Relaxed structures: Fm-3m Al(100) on P21/m Bi2In4S9(100)

8 cells of Al(100) on 1 of Bi2In4S9(100), with [001] along [010]; the film is strained by +2.1% and −1.3% in the plane and −0.2% along its normal. The learned potential PET-MAD placed the film on the substrate, for up to three pairs of terminations. DFT then relaxed up to 6 Å on each side of the interface, with the rest of the substrate held and the rest of the film rigid, and the same atoms of each slab alone.

The interface (Al48Bi8In16S36), relaxed in r2SCAN+rVV10:
108
Lattice="3.9248 0 0 0 16.2439 0 0 0 50.4" pbc="T T F"
S 2.929 5.551 7.272
S 0.951 9.262 7.611
In 2.913 7.963 8.247
In 0.965 4.949 8.684
S 0.971 2.602 9.389
S 0.975 6.978 10.121
In 2.934 2.28 11.022
S 2.94 15.948 10.999
S 2.946 4.433 12.357
In 0.986 6.021 12.438
Bi 0.983 10.197 12.556
Bi 0.981 15.536 12.81
S 2.945 7.961 12.941
S 2.943 11.99 12.89
S 0.981 1.847 13.026
S 2.944 16.067 14.991
S 0.981 5.819 15.067
S 0.981 9.945 15.124
Bi 2.944 2.405 15.175
Bi 2.944 7.592 15.513
In 2.944 11.81 15.565
S 0.981 13.413 15.672
S 0.981 1.923 16.986
In 0.981 15.569 16.958
S 0.981 7.913 18.135
S 2.944 11.232 18.081
S 2.944 4.731 18.164
S 2.944 15.403 18.599
In 0.981 3.848 19.392
In 0.981 10.101 19.473
In 2.944 6.976 19.635
In 2.944 13.229 19.716
S 0.981 1.673 20.508
S 0.981 12.346 20.944
S 0.981 5.844 21.026
S 2.944 9.163 20.973
In 2.944 1.508 22.15
S 2.944 15.154 22.122
S 2.944 3.663 23.436
In 0.981 5.267 23.543
Bi 0.981 9.485 23.594
Bi 0.981 14.671 23.932
S 2.944 7.131 23.983
S 2.944 11.258 24.04
S 0.981 1.01 24.116
Bi 2.942 1.633 26.243
S 0.986 5.002 26.188
S 0.984 8.995 26.171
S 2.942 15.242 26.163
Bi 2.951 6.808 26.569
In 2.945 10.825 26.667
S 0.989 12.525 27.635
S 0.979 1.457 28.061
In 0.981 15.143 28.202
S 3.003 9.669 29.058
In 2.932 12.383 29.578
S 2.942 14.954 29.828
In 1.092 9.161 30.749
S 0.974 11.99 31.308
S 3.766 6.057 31.43
Al 1.868 6.807 32.87
Al 3.899 0.715 33.095
Al 1.903 2.642 33.12
Al 3.855 4.52 33.082
Al 1.955 15.028 33.124
Al 3.768 8.915 33.248
Al 3.888 13.074 33.212
Al 1.921 10.91 33.287
Al 1.888 4.832 35.004
Al 1.907 0.751 35.149
Al 3.844 6.804 35.066
Al 1.853 8.831 35.147
Al 3.859 2.737 35.164
Al 3.871 10.938 35.175
Al 1.895 12.971 35.151
Al 3.868 15.014 35.179
Al 3.857 0.756 37.147
Al 1.894 2.788 37.131
Al 3.849 4.813 37.091
Al 1.888 6.818 37.077
Al 3.849 8.858 37.13
Al 1.89 10.888 37.125
Al 3.862 12.929 37.137
Al 1.897 14.971 37.151
Al 1.895 0.746 39.139
Al 3.857 2.776 39.139
Al 1.895 4.807 39.139
Al 3.857 6.837 39.139
Al 1.895 8.868 39.139
Al 3.857 10.898 39.139
Al 1.895 12.929 39.139
Al 3.857 14.959 39.139
Al 3.858 0.745 41.146
Al 1.896 2.776 41.146
Al 3.858 4.806 41.146
Al 1.896 6.837 41.146
Al 3.858 8.867 41.146
Al 1.896 10.898 41.146
Al 3.858 12.928 41.146
Al 1.896 14.959 41.146
Al 1.896 0.745 43.172
Al 3.859 2.776 43.172
Al 1.896 4.806 43.172
Al 3.859 6.837 43.172
Al 1.896 8.867 43.172
Al 3.859 10.898 43.172
Al 1.896 12.928 43.172
Al 3.859 14.959 43.172

The strained slab of Fm-3m Al(100) alone (Al48), relaxed in r2SCAN+rVV10:
48
Lattice="3.9248 0 0 0 16.2439 0 0 0 24" pbc="T T F"
Al 3.86 0.769 7.003
Al 1.898 2.8 7.003
Al 3.86 4.83 7.003
Al 1.898 6.861 7.003
Al 3.86 8.891 7.003
Al 1.898 10.922 7.003
Al 3.86 12.952 7.003
Al 1.898 14.983 7.003
Al 1.898 0.769 9.001
Al 3.86 2.8 9.001
Al 1.898 4.83 9.001
Al 3.86 6.861 9.001
Al 1.898 8.891 9.001
Al 3.86 10.922 9.001
Al 1.898 12.952 9.001
Al 3.86 14.983 9.001
Al 3.86 0.769 10.993
Al 1.897 2.8 10.993
Al 3.86 4.83 10.993
Al 1.897 6.861 10.993
Al 3.86 8.891 10.993
Al 1.897 10.922 10.993
Al 3.86 12.952 10.993
Al 1.897 14.983 10.993
Al 1.897 0.769 13.008
Al 3.859 2.8 13.008
Al 1.897 4.83 13.008
Al 3.859 6.861 13.008
Al 1.897 8.891 13.008
Al 3.859 10.922 13.008
Al 1.897 12.952 13.008
Al 3.859 14.983 13.008
Al 3.86 0.769 15.015
Al 1.898 2.799 15.015
Al 3.86 4.83 15.015
Al 1.898 6.86 15.015
Al 3.86 8.891 15.015
Al 1.898 10.921 15.015
Al 3.86 12.952 15.015
Al 1.898 14.982 15.015
Al 1.898 0.768 17.041
Al 3.861 2.799 17.041
Al 1.898 4.83 17.041
Al 3.861 6.86 17.041
Al 1.898 8.89 17.041
Al 3.861 10.921 17.041
Al 1.898 12.951 17.041
Al 3.861 14.982 17.041
